Relaxed structures from a DFT study of the etch step (*Si)SiF3 + HF(g) + H2O(g) → *SiH + H2O(g) + SiF4(g) (HF breaking the last Si-Si back bond, with H2O as the proton's relay; once the site has reacted with 2 HF) on Si0.5Ge0.5(100)-(2×1), with one H on each dimer atom

They can include metastable forms, forms that only their symmetry keeps from distorting, and reference structures, such as a clean host or a free molecule. Many lattices were held, and may come from another functional. Learned potentials proposed many of the starting structures, and made any amorphous part.

A slab (28 Ge, 26 H and 27 Si atoms), relaxed in r2SCAN+rVV10 with the first 32 atoms held:
81
Lattice="11.0667 0 0 0 11.0667 0 0 0 27.5" pbc="T T F"
H 3.598 0.842 6.015
H 9.121 0.841 6.005
H 4.704 1.916 6.021
H 10.257 1.954 6.036
H 0.807 3.582 6.037
H 6.372 3.599 6.017
H 1.93 4.685 6.029
H 7.483 4.721 6.046
H 9.133 6.326 6.044
H 3.584 6.371 6
H 4.724 7.489 6.036
H 10.237 7.505 6.044
H 0.831 9.102 6.049
H 6.342 9.119 6.042
H 1.928 10.234 6.017
H 7.467 10.225 6.018
Ge 2.767 0 6.959
Ge 8.3 0 6.959
Si 0 2.767 6.959
Ge 5.533 2.767 6.959
Ge 2.767 5.533 6.959
Si 8.3 5.533 6.959
Si 0 8.3 6.959
Si 5.533 8.3 6.959
Si 1.383 1.383 8.343
Ge 6.917 1.383 8.343
Si 4.15 4.15 8.343
Ge 9.683 4.15 8.343
Si 1.383 6.917 8.343
Si 6.917 6.917 8.343
Ge 4.15 9.683 8.343
Ge 9.683 9.683 8.343
Si 2.728 2.794 9.673
Si 0.047 5.531 9.703
Ge 5.53 5.536 9.723
Si 8.273 8.294 9.69
Si 5.538 11.05 9.718
Ge 11.063 0.046 9.765
Ge 8.338 2.733 9.789
Ge 2.75 8.28 9.751
Ge 4.096 1.362 11.022
Ge 9.692 6.927 11.033
Si 1.368 4.135 11.095
Si 6.937 4.161 11.051
Si 1.391 9.707 11.072
Ge 6.91 9.664 11.14
Si 9.721 1.395 11.242
Ge 4.158 6.92 11.23
Ge 5.535 2.776 12.361
Si 8.278 5.539 12.352
Ge 0.017 8.367 12.449
Si 2.738 11.023 12.419
Si 0.05 2.798 12.546
Ge 2.714 5.472 12.599
Si 5.561 8.31 12.623
Ge 8.315 11.049 12.624
Si 1.494 1.394 13.806
Ge 9.633 4.233 13.842
Si 6.961 6.802 13.83
Ge 6.823 1.433 13.928
Ge 4.231 4.083 13.943
Si 9.65 9.552 13.938
Si 4.121 9.75 13.851
Ge 1.302 6.948 13.955
H 0.634 0.597 14.717
H 10.436 10.323 14.934
Si 5.001 0.455 15.124
Si 6.059 5.064 15.111
Ge 8.735 7.711 15.135
Ge 3.291 2.204 15.157
Ge 7.78 3.314 15.155
Si 10.512 6.029 15.152
Ge 2.743 8.404 15.263
H 3.638 7.554 16.191
H 1.874 9.306 16.166
H 5.361 0.05 16.514
H 5.723 5.485 16.502
H 10.839 5.617 16.547
H 2.849 2.55 16.596
H 8.193 2.969 16.604
H 8.303 8.093 16.567
